Relaxed structures: I4/mmm Dy2O2Te(101) on Pmn21 Cu2MgSiSe4(010)

4 cells of Dy2O2Te(101) on 2 of Cu2MgSiSe4(010), with [010] along [100]; the film is strained by +1.5% and +0.2% in the plane and −0.2% along its normal. The learned potential PET-MAD placed the film on the substrate, for up to three pairs of terminations. DFT then relaxed up to 6 Å on each side of the interface, with the rest of the substrate held and the rest of the film rigid, and the same atoms of each slab alone.

The interface (32 Cu, 48 Dy, 16 Mg, 48 O, 64 Se, 16 Si and 24 Te atoms), relaxed in r2SCAN+rVV10:
248
Lattice="0 7.916 0 -12.9898 0 0 0 0 61.44" pbc="T T F"
Se -12.236 1.826 6.825
Se -5.741 1.826 6.825
Se -12.236 6.089 6.826
Se -5.741 6.089 6.826
Cu -10.071 1.979 7.644
Cu -3.576 1.979 7.644
Cu -10.074 5.93 7.648
Cu -3.579 5.93 7.648
Se -8.787 7.913 7.793
Se -2.292 7.913 7.793
Si -12.964 0 7.985
Si -6.469 0 7.985
Mg -12.835 3.958 8.163
Mg -6.34 3.958 8.163
Se -8.974 3.956 8.27
Se -2.479 3.956 8.27
Se -12.277 0.002 10.193
Se -5.782 0.002 10.193
Mg -9.687 7.915 10.219
Mg -3.192 7.915 10.219
Si -9.695 3.958 10.443
Si -3.2 3.958 10.443
Se -11.981 3.958 10.575
Se -5.486 3.958 10.575
Cu -6.499 1.954 11.39
Cu -0.004 1.954 11.39
Cu -6.499 5.962 11.39
Cu -0.004 5.962 11.39
Se -8.885 2.12 11.527
Se -2.39 2.12 11.527
Se -8.885 5.796 11.527
Se -2.39 5.796 11.527
Se -12.132 1.838 13.662
Se -5.637 1.838 13.662
Se -12.132 6.078 13.662
Se -5.637 6.078 13.662
Cu -9.746 2.004 13.799
Cu -3.251 2.004 13.799
Cu -9.746 5.912 13.799
Cu -3.251 5.912 13.799
Se -8.732 0 14.649
Se -2.237 0 14.649
Si -12.933 0 14.78
Si -6.438 0 14.78
Mg -12.912 3.958 14.932
Mg -6.417 3.958 14.932
Se -8.998 3.958 14.987
Se -2.503 3.958 14.987
Se -12.245 0 16.965
Mg -9.665 0 17.02
Se -5.75 0 16.965
Mg -3.17 0 17.02
Si -9.686 3.958 17.172
Si -3.191 3.958 17.172
Se -11.98 3.958 17.302
Se -5.485 3.958 17.302
Cu -6.499 1.954 18.153
Cu -0.004 1.954 18.153
Cu -6.499 5.962 18.153
Cu -0.004 5.962 18.153
Se -8.885 2.12 18.29
Se -2.39 2.12 18.29
Se -8.885 5.796 18.29
Se -2.39 5.796 18.29
Se -12.132 1.838 20.424
Se -5.637 1.838 20.424
Se -12.132 6.078 20.424
Se -5.637 6.078 20.424
Cu -9.746 2.004 20.561
Cu -3.251 2.004 20.561
Cu -9.746 5.912 20.561
Cu -3.251 5.912 20.561
Se -8.732 0 21.412
Se -2.237 0 21.412
Si -12.933 0 21.542
Si -6.438 0 21.542
Mg -12.912 3.958 21.695
Se -8.998 3.958 21.75
Mg -6.417 3.958 21.695
Se -2.503 3.958 21.75
Se -12.245 0 23.727
Se -5.75 0 23.727
Mg -9.665 0 23.782
Mg -3.17 0 23.782
Si -9.686 3.958 23.935
Si -3.191 3.958 23.935
Se -11.98 3.958 24.065
Se -5.485 3.958 24.065
Cu -6.499 1.954 24.916
Cu -0.004 1.954 24.916
Cu -6.499 5.962 24.916
Cu -0.004 5.962 24.916
Se -8.885 2.12 25.053
Se -2.39 2.12 25.053
Se -8.885 5.796 25.053
Se -2.39 5.796 25.053
Se -12.137 1.811 27.2
Se -5.685 1.854 27.217
Se -12.154 6.021 27.202
Se -5.676 6.069 27.221
Cu -3.31 1.948 27.283
Cu -9.756 2.05 27.322
Cu -9.776 5.941 27.294
Cu -3.299 5.893 27.304
Se -8.751 0.021 28.094
Se -2.232 7.885 28.084
Si -12.939 7.874 28.295
Si -6.462 0.002 28.352
Se -2.588 3.91 28.429
Mg -0.002 3.903 28.488
Se -9.015 4.013 28.469
Mg -6.422 3.967 28.595
Mg -3.333 7.71 30.36
Mg -9.536 0.113 30.486
Se -5.872 0.176 30.543
Se -12.2 7.89 30.506
Si -3.322 3.877 30.6
Si -9.661 4.084 30.662
Se -12.013 3.923 30.893
Se -5.556 4.079 31.007
Cu -0.23 5.897 31.225
Cu -0.273 1.94 31.251
Se -2.574 1.947 31.639
Se -8.906 2.259 31.784
Se -2.48 5.664 31.775
Se -8.9 5.924 31.807
Cu -6.309 6.3 32.138
Cu -7.536 2.576 33.739
O -5.489 6.606 33.935
Dy -4.508 0.713 34.01
Dy -11.001 2.673 33.984
Dy -4.467 4.609 33.991
Dy -11.013 6.619 33.989
O -11.936 0.691 34.063
O -5.55 2.658 34.112
O -11.925 4.651 34.137
Te -8.593 0.478 35.004
Te -2.186 6.816 35.147
Te -2.191 2.823 35.218
Te -8.61 4.462 35.228
O -5.154 0.681 36.023
O -11.637 2.654 36.035
O -5.139 4.668 36.023
O -11.618 6.63 36.032
Dy -12.658 0.691 36.221
Dy -12.657 4.646 36.236
Dy -6.16 6.612 36.273
Dy -6.138 2.679 36.358
Dy -3.502 0.693 37.583
Dy -10.041 2.663 37.586
Dy -3.503 4.671 37.585
Dy -10.033 6.626 37.598
O -11.073 0.677 37.86
O -4.561 2.683 37.888
O -11.073 4.645 37.865
O -4.592 6.642 37.868
Te -7.54 0.846 38.751
Te -1.016 2.517 38.842
Te -7.511 4.827 38.832
Te -1.033 6.484 38.798
O -4.004 0.692 39.738
O -10.499 2.671 39.738
O -4.004 4.65 39.738
O -10.499 6.629 39.738
Dy -11.522 0.692 40.06
Dy -5.027 2.671 40.06
Dy -11.522 4.65 40.06
Dy -5.027 6.629 40.06
Dy -2.382 0.691 41.268
Dy -8.877 2.67 41.268
Dy -2.382 4.649 41.268
Dy -8.877 6.628 41.268
O -9.898 0.692 41.59
O -3.403 2.671 41.59
O -9.898 4.65 41.59
O -3.403 6.629 41.59
Te -6.365 0.69 42.52
Te -12.86 2.669 42.52
Te -6.365 4.648 42.52
Te -12.86 6.627 42.52
O -2.83 0.692 43.449
O -9.325 2.671 43.449
O -2.83 4.65 43.449
O -9.325 6.629 43.449
Dy -10.348 0.692 43.771
Dy -3.853 2.671 43.771
Dy -10.348 4.65 43.771
Dy -3.853 6.629 43.771
Dy -1.209 0.691 44.979
Dy -7.704 2.67 44.979
Dy -1.209 4.649 44.979
Dy -7.704 6.628 44.979
O -8.724 0.692 45.3
O -2.229 2.671 45.3
O -8.724 4.65 45.3
O -2.229 6.629 45.3
Te -5.191 0.69 46.231
Te -11.686 2.669 46.231
Te -5.191 4.648 46.231
Te -11.686 6.627 46.231
O -1.657 0.692 47.159
O -8.152 2.671 47.159
O -1.657 4.65 47.159
O -8.152 6.629 47.159
Dy -9.174 0.692 47.482
Dy -2.679 2.671 47.482
Dy -9.174 4.65 47.482
Dy -2.679 6.629 47.482
Dy -0.035 0.691 48.69
Dy -6.53 2.67 48.69
Dy -0.035 4.649 48.69
Dy -6.53 6.628 48.69
O -7.55 0.692 49.011
O -1.056 2.671 49.011
O -7.55 4.65 49.011
O -1.056 6.629 49.011
Te -4.017 0.69 49.941
Te -10.512 2.669 49.941
Te -4.017 4.648 49.941
Te -10.512 6.627 49.941
O -0.494 0.692 50.872
O -6.989 2.671 50.872
O -0.494 4.65 50.872
O -6.989 6.629 50.872
Dy -8.062 0.692 51.139
Dy -1.567 2.671 51.139
Dy -8.062 4.65 51.139
Dy -1.567 6.629 51.139
Dy -11.898 0.694 52.486
Dy -5.403 2.673 52.486
Dy -11.898 4.652 52.486
Dy -5.403 6.631 52.486
O -6.43 0.693 52.669
O -12.925 2.672 52.669
O -6.43 4.651 52.669
O -12.925 6.63 52.669
Te -2.975 0.701 53.685
Te -9.47 2.68 53.685
Te -2.975 4.659 53.685
Te -9.47 6.638 53.685
O -12.693 0.694 54.627
Dy -7.134 0.694 54.64
O -6.198 2.672 54.627
Dy -0.639 2.673 54.64
O -12.693 4.652 54.627
Dy -7.134 4.652 54.64
O -6.198 6.631 54.627
Dy -0.639 6.631 54.64

The strained slab of I4/mmm Dy2O2Te(101) alone (48 Dy, 48 O and 24 Te atoms), relaxed in r2SCAN+rVV10:
120
Lattice="0 7.916 0 -12.9898 0 0 0 0 33.6" pbc="T T F"
O -11.85 0.678 6.568
Dy -4.399 0.677 6.556
Dy -10.908 2.657 6.556
O -5.34 2.657 6.566
O -11.851 4.636 6.567
Dy -4.399 4.636 6.556
Dy -10.907 6.614 6.556
O -5.34 6.615 6.566
Te -8.592 0.68 7.481
Te -2.093 2.658 7.483
Te -8.592 4.638 7.48
Te -2.093 6.616 7.483
O -5.123 0.677 8.509
O -11.621 2.656 8.512
O -5.123 4.635 8.509
O -11.621 6.614 8.511
Dy -12.648 0.677 8.673
Dy -6.149 2.656 8.669
Dy -12.648 4.635 8.674
Dy -6.15 6.614 8.669
Dy -3.498 0.676 10.037
Dy -9.993 2.655 10.036
Dy -3.498 4.634 10.037
Dy -9.993 6.613 10.036
O -11.062 0.676 10.306
O -4.567 2.655 10.305
O -11.061 4.634 10.306
O -4.567 6.613 10.305
Te -7.531 0.674 11.223
Te -1.036 2.653 11.224
Te -7.531 4.631 11.222
Te -1.037 6.612 11.224
O -4.006 0.676 12.167
O -10.501 2.655 12.167
O -4.006 4.634 12.167
O -10.501 6.613 12.167
Dy -11.524 0.676 12.49
Dy -5.029 2.655 12.49
Dy -11.524 4.634 12.49
Dy -5.029 6.613 12.49
Dy -2.384 0.675 13.698
Dy -8.879 2.654 13.698
Dy -2.384 4.633 13.698
Dy -8.879 6.612 13.698
O -9.9 0.675 14.019
O -3.405 2.654 14.019
O -9.9 4.633 14.019
O -3.405 6.612 14.019
Te -6.367 0.674 14.95
Te -12.862 2.653 14.95
Te -6.367 4.632 14.95
Te -12.862 6.611 14.95
O -2.832 0.676 15.878
O -9.327 2.655 15.878
O -2.832 4.634 15.878
O -9.327 6.613 15.878
Dy -10.35 0.676 16.201
Dy -3.855 2.655 16.201
Dy -10.35 4.634 16.201
Dy -3.855 6.613 16.201
Dy -1.21 0.675 17.408
Dy -7.705 2.654 17.408
Dy -1.21 4.633 17.408
Dy -7.705 6.612 17.408
O -8.726 0.675 17.73
O -2.231 2.654 17.73
O -8.726 4.633 17.73
O -2.231 6.612 17.73
Te -5.193 0.674 18.66
Te -11.688 2.653 18.66
Te -5.193 4.632 18.66
Te -11.688 6.611 18.66
O -1.659 0.676 19.589
O -8.153 2.655 19.589
O -1.659 4.634 19.589
O -8.153 6.613 19.589
Dy -9.176 0.676 19.911
Dy -2.681 2.655 19.911
Dy -9.176 4.634 19.911
Dy -2.681 6.613 19.911
Dy -0.037 0.675 21.119
Dy -6.532 2.654 21.119
Dy -0.037 4.633 21.119
Dy -6.532 6.612 21.119
O -7.552 0.675 21.441
O -1.057 2.654 21.441
O -7.552 4.633 21.441
O -1.057 6.612 21.441
Te -4.019 0.674 22.371
Te -10.514 2.653 22.371
Te -4.019 4.632 22.371
Te -10.514 6.611 22.371
O -0.495 0.676 23.302
O -6.99 2.655 23.302
O -0.495 4.634 23.302
O -6.99 6.613 23.302
Dy -8.064 0.676 23.568
Dy -1.569 2.655 23.568
Dy -8.064 4.634 23.568
Dy -1.569 6.613 23.568
Dy -11.9 0.678 24.916
Dy -5.405 2.656 24.916
Dy -11.9 4.636 24.916
Dy -5.405 6.615 24.916
O -6.432 0.677 25.098
O -12.927 2.656 25.098
O -6.432 4.635 25.098
O -12.927 6.614 25.098
Te -2.977 0.685 26.115
Te -9.472 2.664 26.115
Te -2.977 4.643 26.115
Te -9.472 6.622 26.115
O -12.695 0.677 27.056
Dy -7.136 0.678 27.069
O -6.2 2.656 27.056
Dy -0.641 2.657 27.069
O -12.695 4.635 27.056
Dy -7.136 4.636 27.069
O -6.2 6.614 27.056
Dy -0.641 6.615 27.069
